Relaxed crystal structures

Eu2Ir2AsP (Pmc21), relaxed in r2SCAN:
{"group": "Pmc2_1", "cell": {"a": 4.398, "b": 8.406, "c": 6.773}, "sites": [["Eu", "2a", 0, 0.097, 0], ["Eu", "2a", 0, 0.368, 0.4533], ["Ir", "2b", 0.5, 0.1697, 0.7031], ["Ir", "2b", 0.5, 0.3493, 0.0698], ["As", "2b", 0.5, 0.1208, 0.328], ["P", "2b", 0.5, 0.4302, 0.7558]]}

BaIr2As2 (I4/mmm), relaxed in r2SCAN:
{"group": "I4/mmm", "cell": {"a": 4.07, "c": 12.981}, "sites": [["Ba", "2a", 0, 0, 0], ["Ir", "4d", 0, 0.5, 0.25], ["As", "4e", 0, 0, 0.3564]]}

SrIrAs (P213), relaxed in r2SCAN:
{"group": "P2_13", "cell": {"a": 6.541}, "sites": [["Sr", "4a", 0.1246, 0.1246, 0.1246], ["Ir", "4a", 0.4135, 0.4135, 0.4135], ["As", "4a", 0.8354, 0.8354, 0.8354]]}

Na2IrAs (Cmcm), relaxed in r2SCAN:
{"group": "Cmcm", "cell": {"a": 8.845, "b": 7.117, "c": 5.307}, "sites": [["Na", "8g", 0.1799, 0.6536, 0.25], ["Ir", "4a", 0, 0, 0], ["As", "4c", 0, 0.2847, 0.25]]}

Ba2Ir2SbAs (Pmc21), relaxed in r2SCAN:
{"group": "Pmc2_1", "cell": {"a": 5.122, "b": 8.868, "c": 7.139}, "sites": [["Ba", "2a", 0, 0.1221, 0], ["Ba", "2a", 0, 0.3717, 0.4842], ["Ir", "2b", 0.5, 0.1699, 0.7232], ["Ir", "2b", 0.5, 0.3469, 0.094], ["Sb", "2b", 0.5, 0.1184, 0.3504], ["As", "2b", 0.5, 0.43, 0.7811]]}

CaIrAs (P213), relaxed in r2SCAN:
{"group": "P2_13", "cell": {"a": 6.38}, "sites": [["Ca", "4a", 0.1132, 0.1132, 0.1132], ["Ir", "4a", 0.4246, 0.4246, 0.4246], ["As", "4a", 0.8246, 0.8246, 0.8246]]}

NaCaIr2As2 (P21), no spin, relaxed in r2SCAN:
{"group": "P2_1", "cell": {"a": 6.274, "b": 6.997, "c": 5.755, "beta": 93.14}, "sites": [["Ca", "2a", 0.1188, 0.113, 0.8814], ["Na", "2a", 0.3869, 0.872, 0.4081], ["Ir", "2a", 0.3583, 0.4212, 0.1153], ["Ir", "2a", 0.1095, 0.5495, 0.6813], ["As", "2a", 0.8629, 0.8008, 0.5972], ["As", "2a", 0.6444, 0.2212, 0.0701]]}

Ca2Ir2AsP (P21), relaxed in r2SCAN:
{"group": "P2_1", "cell": {"a": 6.279, "b": 6.274, "c": 6.295, "beta": 90.14}, "sites": [["Ca", "2a", 0.1116, 0.115, 0.8655], ["Ca", "2a", 0.3876, 0.8915, 0.3588], ["Ir", "2a", 0.4291, 0.4281, 0.1598], ["Ir", "2a", 0.0913, 0.5887, 0.6828], ["As", "2a", 0.8242, 0.8318, 0.5782], ["P", "2a", 0.6665, 0.1766, 0.0754]]}

Sr2Ir2GeAs (P21), relaxed in r2SCAN:
{"group": "P2_1", "cell": {"a": 6.581, "b": 6.562, "c": 6.57, "beta": 88.89}, "sites": [["Sr", "2a", 0.1326, 0.113, 0.8851], ["Sr", "2a", 0.3646, 0.843, 0.3817], ["Ir", "2a", 0.4158, 0.3919, 0.1586], ["Ir", "2a", 0.0869, 0.563, 0.6669], ["Ge", "2a", 0.8411, 0.8178, 0.592], ["As", "2a", 0.6651, 0.1405, 0.0888]]}
